Relaxed structures: MoSi2N4 on MgAl2S4

In the stack, the two sheets are strained by up to about 3% to share a cell.

The stack (Al8Mg4Mo7N28S16Si14), relaxed in r2SCAN+rVV10:
77
Lattice="7.504 0 0 -3.752 6.4986 0 0 0 33.1359" pbc="T T F"
S 0 0 7.045
S 3.752 0 7.045
S -1.876 3.249 7.044
S 1.876 3.249 7.044
Al 0 2.166 7.97
Al 3.752 2.166 7.97
Al -1.876 5.415 7.97
Al 1.876 5.416 7.97
S 0 2.166 10.13
S 3.752 2.166 10.13
S -1.876 5.415 10.13
S 1.876 5.415 10.13
Mg 0 0 11.502
Mg 3.752 0 11.503
Mg -1.876 3.249 11.502
Mg 1.876 3.249 11.502
S 1.875 1.082 12.849
S 5.631 1.085 12.852
S -0.001 4.332 12.857
S 3.75 4.333 12.855
Al 1.876 1.08 15.005
Al 5.633 1.087 15.009
Al -0.002 4.332 15.014
Al 3.748 4.332 15.011
S 0.003 0 15.927
S 3.758 0.008 15.916
S 1.872 3.239 15.924
S 5.619 3.254 15.928
N 6.203 0.481 19.148
N 1.383 1.405 19.142
N 4.061 2.334 19.142
N -2.906 5.119 19.145
N -0.756 3.264 19.153
N 1.918 4.197 19.157
N -0.227 6.045 19.167
Si 4.596 0.788 19.668
Si -0.224 1.716 19.665
Si 2.454 2.646 19.662
Si 5.136 3.572 19.661
Si 0.311 4.501 19.676
Si 2.991 5.433 19.667
Si -1.836 6.357 19.668
N 4.598 0.791 21.398
N -0.225 1.716 21.396
N 2.454 2.645 21.394
N 5.134 3.574 21.393
N 0.311 4.501 21.403
N 2.991 5.433 21.397
N -1.837 6.359 21.398
Mo 0.31 0.17 22.661
Mo 2.99 1.099 22.659
Mo 5.67 2.027 22.659
Mo 0.847 2.954 22.66
Mo 3.526 3.883 22.657
Mo -1.299 4.812 22.66
Mo 1.382 5.741 22.661
N 4.598 0.79 23.922
N -0.226 1.718 23.922
N 2.455 2.646 23.921
N 5.133 3.574 23.921
N 0.31 4.503 23.923
N 2.99 5.43 23.922
N -1.834 6.36 23.922
Si 4.598 0.789 25.654
Si -0.225 1.718 25.654
Si 2.455 2.647 25.653
Si 5.134 3.574 25.652
Si 0.309 4.503 25.654
Si 2.99 5.431 25.654
Si -1.834 6.36 25.654
N 6.207 0.479 26.171
N 1.383 1.409 26.172
N 4.062 2.337 26.171
N -0.762 3.265 26.171
N 1.918 4.193 26.172
N -2.906 5.121 26.171
N -0.226 6.05 26.172
